Relaxed crystal structures

Ca3NiP2 (Pnma), relaxed in r2SCAN:
{"group": "Pnma", "cell": {"a": 11.076, "b": 4.086, "c": 11.353}, "sites": [["Ca", "4c", 0.0597, 0.25, 0.1226], ["Ca", "4c", 0.2078, 0.25, 0.8064], ["Ca", "4c", 0.3798, 0.25, 0.0537], ["Ni", "4c", 0.1275, 0.25, 0.3621], ["P", "4c", 0.302, 0.25, 0.4843], ["P", "4c", 0.4685, 0.25, 0.8153]]}

La3PTe2 (Immm), relaxed in r2SCAN:
{"group": "Immm", "cell": {"a": 4.406, "b": 13.747, "c": 6.348}, "sites": [["P", "2a", 0, 0, 0], ["Te", "4g", 0, 0.3265, 0], ["La", "2c", 0.5, 0.5, 0], ["La", "4h", 0, 0.3556, 0.5]]}

AcTh2P3 (Immm), relaxed in r2SCAN:
{"group": "Immm", "cell": {"a": 4.227, "b": 12.748, "c": 6.012}, "sites": [["Ac", "2a", 0, 0, 0], ["Th", "4g", 0, 0.3355, 0], ["P", "2c", 0.5, 0.5, 0], ["P", "4h", 0, 0.3224, 0.5]]}

BaTh5P6 (P-3m1), relaxed in r2SCAN:
{"group": "P-3m1", "cell": {"a": 4.201, "c": 20.953}, "sites": [["Ba", "1a", 0, 0, 0], ["P", "2d", "1/3", "2/3", 0.1033], ["Th", "2d", "1/3", "2/3", 0.8214], ["P", "2c", 0, 0, 0.2602], ["Th", "2d", "1/3", "2/3", 0.3413], ["P", "2d", "1/3", "2/3", 0.5798], ["Th", "1b", 0, 0, 0.5]]}

BaZr5P6 (P-3m1), relaxed in r2SCAN:
{"group": "P-3m1", "cell": {"a": 3.798, "c": 19.816}, "sites": [["Ba", "1a", 0, 0, 0], ["P", "2d", "1/3", "2/3", 0.1138], ["Zr", "2d", "1/3", "2/3", 0.8146], ["P", "2c", 0, 0, 0.2693], ["Zr", "2d", "1/3", "2/3", 0.6494], ["P", "2d", "1/3", "2/3", 0.4242], ["Zr", "1b", 0, 0, 0.5]]}

BaTh10MgP12 (P63/mmc), relaxed in r2SCAN:
{"group": "P6_3/mmc", "cell": {"a": 4.164, "c": 81.631}, "sites": [["Mg", "2a", 0, 0, 0], ["P", "4f", "1/3", "2/3", 0.018], ["Th", "4f", "1/3", "2/3", 0.9625], ["P", "4e", 0, 0, 0.0584], ["Th", "4f", "1/3", "2/3", 0.0794], ["P", "4f", "1/3", "2/3", 0.9001], ["Th", "4e", 0, 0, 0.1206], ["P", "4f", "1/3", "2/3", 0.1413], ["Th", "4f", "1/3", "2/3", 0.8382], ["P", "4e", 0, 0, 0.1828], ["Th", "4f", "1/3", "2/3", 0.2039], ["P", "4f", "1/3", "2/3", 0.7766], ["Ba", "2b", 0, 0, 0.25]]}

BaCaTh10P12 (P63/mmc), relaxed in r2SCAN:
{"group": "P6_3/mmc", "cell": {"a": 4.177, "c": 82.586}, "sites": [["Ca", "2a", 0, 0, 0], ["P", "4f", "1/3", "2/3", 0.0212], ["Th", "4f", "1/3", "2/3", 0.9595], ["P", "4e", 0, 0, 0.0612], ["Th", "4f", "1/3", "2/3", 0.0819], ["P", "4f", "1/3", "2/3", 0.8979], ["Th", "4e", 0, 0, 0.1225], ["P", "4f", "1/3", "2/3", 0.1428], ["Th", "4f", "1/3", "2/3", 0.837], ["P", "4e", 0, 0, 0.1837], ["Th", "4f", "1/3", "2/3", 0.2045], ["P", "4f", "1/3", "2/3", 0.7762], ["Ba", "2b", 0, 0, 0.25]]}

Ba3Th20P24 (P-3m1), relaxed in r2SCAN:
{"group": "P-3m1", "cell": {"a": 8.386, "c": 21.06}, "sites": [["Ba", "3e", 0.5, 0, 0], ["P", "6i", 0.1684, 0.8316, 0.1064], ["P", "2d", "1/3", "2/3", 0.8969], ["Th", "6i", 0.8348, 0.1652, 0.1769], ["Th", "2d", "1/3", "2/3", 0.1785], ["P", "2c", 0, 0, 0.2604], ["P", "6i", 0.5009, 0.4991, 0.2608], ["Th", "6i", 0.1665, 0.8335, 0.3417], ["Th", "2d", "1/3", "2/3", 0.6581], ["P", "6i", 0.8333, 0.1667, 0.4205], ["P", "2d", "1/3", "2/3", 0.4203], ["Th", "1b", 0, 0, 0.5], ["Th", "3f", 0.5, 0, 0.5]]}

Ba5LaTh25P32 (P2/m), relaxed in r2SCAN:
{"group": "P2/m", "cell": {"a": 7.277, "b": 4.21, "c": 56.421, "beta": 92.56}, "sites": [["Ba", "1a", 0, 0, 0], ["P", "2m", 0.3357, 0, 0.0415], ["P", "2n", 0.8455, 0.5, 0.0398], ["Th", "2m", 0.6796, 0, 0.0649], ["Th", "2n", 0.1842, 0.5, 0.0664], ["P", "2m", 0.0243, 0, 0.0983], ["P", "2n", 0.5304, 0.5, 0.0978], ["Th", "2m", 0.372, 0, 0.1283], ["Th", "2n", 0.871, 0.5, 0.1284], ["P", "2m", 0.7147, 0, 0.1574], ["P", "2n", 0.2151, 0.5, 0.1573], ["Th", "2m", 0.0586, 0, 0.1867], ["Th", "2n", 0.5583, 0.5, 0.1867], ["P", "2m", 0.4025, 0, 0.217], ["P", "2n", 0.9026, 0.5, 0.2169], ["Th", "2m", 0.7464, 0, 0.2471], ["Th", "2n", 0.2463, 0.5, 0.2471], ["P", "2m", 0.0895, 0, 0.2751], ["P", "2n", 0.5896, 0.5, 0.2751], ["Ba", "2m", 0.4363, 0, 0.3134], ["Ba", "2n", 0.9364, 0.5, 0.3134], ["P", "2m", 0.1163, 0, 0.3518], ["P", "2n", 0.6159, 0.5, 0.3518], ["Th", "2m", 0.7919, 0, 0.3798], ["Th", "2n", 0.2923, 0.5, 0.3798], ["P", "2m", 0.4701, 0, 0.4101], ["P", "2n", 0.9684, 0.5, 0.41], ["Th", "2m", 0.146, 0, 0.4399], ["Th", "2n", 0.6465, 0.5, 0.4404], ["P", "2m", 0.8276, 0, 0.4697], ["P", "2n", 0.3177, 0.5, 0.4691], ["La", "1g", 0.5, 0, 0.5], ["Th", "1f", 0, 0.5, 0.5]]}

Ba5LaTh25P32 (P2/m), relaxed in PBEsol:
{"group": "P2/m", "cell": {"a": 7.186, "b": 4.158, "c": 55.657, "beta": 92.54}, "sites": [["Ba", "1a", 0, 0, 0], ["P", "2m", 0.3369, 0, 0.0411], ["P", "2n", 0.8456, 0.5, 0.0394], ["Th", "2m", 0.6809, 0, 0.0651], ["Th", "2n", 0.1847, 0.5, 0.0664], ["P", "2m", 0.0249, 0, 0.098], ["P", "2n", 0.5308, 0.5, 0.0976], ["Th", "2m", 0.3725, 0, 0.128], ["Th", "2n", 0.8717, 0.5, 0.1282], ["P", "2m", 0.7153, 0, 0.1573], ["P", "2n", 0.2158, 0.5, 0.1572], ["Th", "2m", 0.0594, 0, 0.1867], ["Th", "2n", 0.559, 0.5, 0.1868], ["P", "2m", 0.4032, 0, 0.217], ["P", "2n", 0.9033, 0.5, 0.217], ["Th", "2m", 0.7471, 0, 0.2471], ["Th", "2n", 0.247, 0.5, 0.2471], ["P", "2m", 0.0903, 0, 0.2754], ["P", "2n", 0.5904, 0.5, 0.2753], ["Ba", "2m", 0.4369, 0, 0.3134], ["Ba", "2n", 0.937, 0.5, 0.3134], ["P", "2m", 0.1167, 0, 0.3515], ["P", "2n", 0.6163, 0.5, 0.3515], ["Th", "2m", 0.7923, 0, 0.3797], ["Th", "2n", 0.2928, 0.5, 0.3797], ["P", "2m", 0.4703, 0, 0.41], ["P", "2n", 0.9687, 0.5, 0.4098], ["Th", "2m", 0.1462, 0, 0.4398], ["Th", "2n", 0.6465, 0.5, 0.4403], ["P", "2m", 0.8271, 0, 0.4697], ["P", "2n", 0.3182, 0.5, 0.4692], ["La", "1g", 0.5, 0, 0.5], ["Th", "1f", 0, 0.5, 0.5]]}

Ba5LaTh25P32 (P3m1), relaxed in r2SCAN:
{"group": "P3m1", "cell": {"a": 4.212, "c": 109.983}, "sites": [["P", "1a", 0, 0, 0], ["Th", "1b", "1/3", "2/3", 0.0137], ["P", "1c", "2/3", "1/3", 0.0291], ["Th", "1a", 0, 0, 0.0442], ["P", "1b", "1/3", "2/3", 0.0594], ["Th", "1c", "2/3", "1/3", 0.0744], ["P", "1a", 0, 0, 0.0898], ["Th", "1b", "1/3", "2/3", 0.1052], ["P", "1c", "2/3", "1/3", 0.1196], ["Ba", "1a", 0, 0, 0.1392], ["P", "1c", "2/3", "1/3", 0.1589], ["Th", "1b", "1/3", "2/3", 0.1732], ["P", "1a", 0, 0, 0.1887], ["Th", "1c", "2/3", "1/3", 0.204], ["P", "1b", "1/3", "2/3", 0.2191], ["Th", "1a", 0, 0, 0.2341], ["P", "1c", "2/3", "1/3", 0.2495], ["Th", "1b", "1/3", "2/3", 0.2649], ["P", "1a", 0, 0, 0.2793], ["Ba", "1c", "2/3", "1/3", 0.2989], ["P", "1a", 0, 0, 0.3185], ["Th", "1b", "1/3", "2/3", 0.3329], ["P", "1c", "2/3", "1/3", 0.3484], ["Th", "1a", 0, 0, 0.3637], ["P", "1b", "1/3", "2/3", 0.3787], ["La", "1c", "2/3", "1/3", 0.395], ["P", "1a", 0, 0, 0.4113], ["Th", "1b", "1/3", "2/3", 0.4262], ["P", "1c", "2/3", "1/3", 0.4416], ["Th", "1a", 0, 0, 0.4571], ["P", "1b", "1/3", "2/3", 0.4714], ["Ba", "1c", "2/3", "1/3", 0.4911], ["P", "1a", 0, 0, 0.5107], ["Th", "1b", "1/3", "2/3", 0.5251], ["P", "1c", "2/3", "1/3", 0.5405], ["Th", "1a", 0, 0, 0.5559], ["P", "1b", "1/3", "2/3", 0.5709], ["Th", "1c", "2/3", "1/3", 0.586], ["P", "1a", 0, 0, 0.6014], ["Th", "1b", "1/3", "2/3", 0.6168], ["P", "1c", "2/3", "1/3", 0.6312], ["Ba", "1a", 0, 0, 0.6508], ["P", "1b", "1/3", "2/3", 0.6705], ["Th", "1c", "2/3", "1/3", 0.6848], ["P", "1a", 0, 0, 0.7003], ["Th", "1b", "1/3", "2/3", 0.7157], ["P", "1c", "2/3", "1/3", 0.7307], ["Th", "1a", 0, 0, 0.7457], ["P", "1b", "1/3", "2/3", 0.7611], ["Th", "1c", "2/3", "1/3", 0.7765], ["P", "1a", 0, 0, 0.7909], ["Ba", "1b", "1/3", "2/3", 0.8105], ["P", "1c", "2/3", "1/3", 0.8302], ["Th", "1a", 0, 0, 0.8445], ["P", "1b", "1/3", "2/3", 0.86], ["Th", "1c", "2/3", "1/3", 0.8754], ["P", "1a", 0, 0, 0.8904], ["Th", "1b", "1/3", "2/3", 0.9056], ["P", "1c", "2/3", "1/3", 0.9207], ["Th", "1a", 0, 0, 0.9359], ["P", "1b", "1/3", "2/3", 0.9511], ["Th", "1c", "2/3", "1/3", 0.9666], ["P", "1a", 0, 0, 0.9802]]}
